Relaxed surfaces of SGe2Se (R3m)

Miller indices refer to the conventional cell with roughly a = 3.7 Å, c = 22.7 Å. A slab's termination, or an adsorbate's site, needn't be the most stable one. Unless it was free, the lattice is the bulk crystal's, which may come from another functional.

A (0001) slab (4 Ge, 2 S and 2 Se atoms), relaxed in r2SCAN+rVV10 with the first 4 atoms held:
8
Lattice="3.6845 0 0 -1.8423 3.1909 0 0 0 26.0624" pbc="T T F"
Ge 1.842 1.064 10.11
Se 0 0 11.474
S 0 2.127 14.589
Ge 1.842 1.064 15.784
S 0 0 6.964
Ge 0 2.127 8.157
Ge 0 0 17.734
Se 0 2.127 19.098

A (11-20) slab (14 Ge, 7 S and 7 Se atoms), relaxed in r2SCAN+rVV10:
28
Lattice="6.3817 0 0 2.1272 7.6385 0 0 0 24.9535" pbc="T T F"
Se 6.489 4.467 6.832
Ge 4.527 3.076 7.061
Ge 1.82 1.195 7.172
S 8.404 7.605 7.206
Ge 1.146 3.316 8.641
Se 3.293 4.561 8.721
Ge 5.221 1.172 8.787
S 3.11 0.055 8.926
Ge 4.28 3.286 10.624
Se 6.448 4.58 10.57
S 6.332 0.144 10.688
Ge 2.115 1.312 10.681
S 3.19 0.111 12.477
Ge 5.308 1.366 12.477
Ge 1.085 3.277 12.477
Se 3.217 4.646 12.477
S 6.332 0.144 14.266
Ge 2.115 1.312 14.272
Ge 4.28 3.286 14.33
Se 6.448 4.58 14.383
S 3.11 0.055 16.027
Ge 5.221 1.172 16.166
Se 3.293 4.561 16.232
Ge 1.146 3.316 16.313
S 8.404 7.605 17.747
Ge 1.82 1.195 17.782
Ge 4.527 3.076 17.893
Se 6.489 4.467 18.122

A (01-15) slab (12 Ge, 6 S and 6 Se atoms), relaxed in r2SCAN+rVV10 with the first 10 atoms held:
24
Lattice="3.6845 0 0 1.8423 9.3075 0 0 0 29.5784" pbc="T T F"
Se 1.842 1.933 12.154
S 1.842 5.705 12.187
Ge 3.685 8.906 13.12
Ge 3.685 6.078 13.743
Se 3.685 0.11 14.772
S 3.685 3.882 14.806
Ge 1.842 7.083 15.739
Ge 1.842 4.255 16.362
S 1.842 2.059 17.425
Se 3.685 7.594 17.391
S 1.842 8.836 7.023
Ge 1.842 2.665 7.704
Ge 1.842 0.109 8.295
Se 3.685 3.506 9.209
S 3.685 7.437 9.671
Ge 3.685 1.361 10.508
Ge 1.842 7.895 11.168
Ge 3.685 5.261 18.387
Ge 3.685 2.5 18.942
S 3.685 0.356 19.999
Se 1.842 5.704 20.045
Ge 1.842 3.458 21.26
Ge 1.842 0.854 21.493
Se 3.685 3.916 22.75

A (10-14) slab (12 Ge, 6 S and 6 Se atoms), relaxed in r2SCAN+rVV10 with the first 12 atoms held:
24
Lattice="3.6845 0 0 0 8.7435 0 0 0 30.6529" pbc="T T F"
S 0 0.047 12.205
Ge 0 3.843 12.525
Ge 1.842 1.608 12.552
Se 1.842 5.552 12.791
S 1.842 1.599 14.992
Ge 0 3.161 15.34
Ge 1.842 5.395 15.313
Se 0 7.104 15.579
S 0 3.152 17.78
Ge 1.842 4.714 18.128
Ge 0 6.948 18.101
Se 1.842 8.657 18.366
Ge 0 0.409 7.284
Se 1.842 2.123 7.263
S 1.842 7.124 9.65
Ge 1.842 2.257 9.779
Ge 0 8.524 9.813
Se 0 3.96 9.994
S 1.842 4.674 20.519
Ge 0 6.24 20.802
Ge 1.842 0.013 20.917
Se 0 1.545 21.227
S 0 6.261 23.178
Ge 1.842 7.828 23.351
